Crystal record: Zn4CuGaAs (P4/mmm)

Zn4CuGaAs was derived from Pd4CuGaAs (P4/mmm; itself a constructed crystal) by replacing Pd by Zn.

Method
We optimised the atoms and lattice with plane-wave r2SCAN in our DFT code, keeping the symmetry. For comparison we relaxed it with the hybrid HSE06 (our DFT code), PBEsol (our DFT code) and the hybrid HISS+SOC (our DFT code).

Computing times, on virtual CPUs of a shared AMD EPYC server
Method | k-points | One run
r2SCAN (our DFT code) | 9×9×5 | 45 s on 1 CPU
r2SCAN (GPAW) | 9×9×5 | not given
PBEsol (our DFT code) | 9×9×5 | 28 s on 1 CPU
r2SCAN+SOC (our DFT code) | 9×9×5 | 83 s on 1 CPU
r2SCAN-L (VASP) | 9×9×5 | not given
HSE06 (our DFT code) | 7×7×4 | 52 s on 4 CPUs
HISS+SOC (our DFT code) | 7×7×4 | 2.9 min on 12 CPUs
One run is the wall time to compute the 7-atom cell from scratch, at fixed geometry with those k-points, plus any analysis of its bands, orbitals and charges, which differs between methods.

HSE06 tends to make a metal's bands too wide and its moments too large, so a GGA is often nearer to measurement. HISS+SOC tends to make a metal's bands too wide and its moments too large, so a GGA is often nearer to measurement. HISS is a doubly range-separated hybrid on PBE, with exact exchange only at middle range. The density of states is a broadened average over interpolated bands, and can be 20% or more from the value at the Fermi level itself.

Structure
Tetragonal, P4/mmm (No. 123), with a = 3.866 Å, c = 7.388 Å
Cu 1a (0, 0, 0)
Ga 1c (1/2, 1/2, 0)
As 1b (0, 0, 1/2)
Zn 4i (0, 1/2, 0.252)

Properties
Property | r2SCAN | HSE06 | PBEsol | HISS+SOC
Formation energy (eV/atom) | 0.042 | 0.015 | 0.041 | n/a
Volume per atom (Å³) | 15.77 | 16.50 | 15.51 | 16.26
Density of states at E_F (states/eV per atom) | 0.33 | 0.30 | 0.32 | 0.28
Highest phonon at Γ (cm⁻¹) | n/a | 173 | 182 | n/a

It has no band gap in r2SCAN. It has none in HSE06 or HISS+SOC either.

Stability
At 0 K, PBEsol finds an imaginary vibration in a supercell of 224 atoms, which may only come from too few k-points, though HSE06 finds no imaginary vibration at the zone centre. In r2SCAN it is unstable against its elements.